Relaxed surfaces of SSb2Te2 (R-3m)

Miller indices refer to the conventional cell with roughly a = 4.2 Å, c = 29.2 Å. A slab's termination, or an adsorbate's site, needn't be the most stable one. Unless it was free, the lattice is the bulk crystal's, which may come from another functional.

A (0001) slab (2 S, 4 Sb and 4 Te atoms), relaxed in r2SCAN+rVV10:
10
Lattice="4.1555 0 0 -2.0778 3.5988 0 0 0 31.1139" pbc="T T F"
Te 0 0 7.14
Sb 2.078 1.2 8.877
S 0 2.399 10.542
Sb 0 0 12.2
Te 2.078 1.2 13.946
Te 0 2.399 17.167
Sb 0 0 18.914
S 2.078 1.2 20.572
Sb 0 2.399 22.237
Te 0 0 23.974
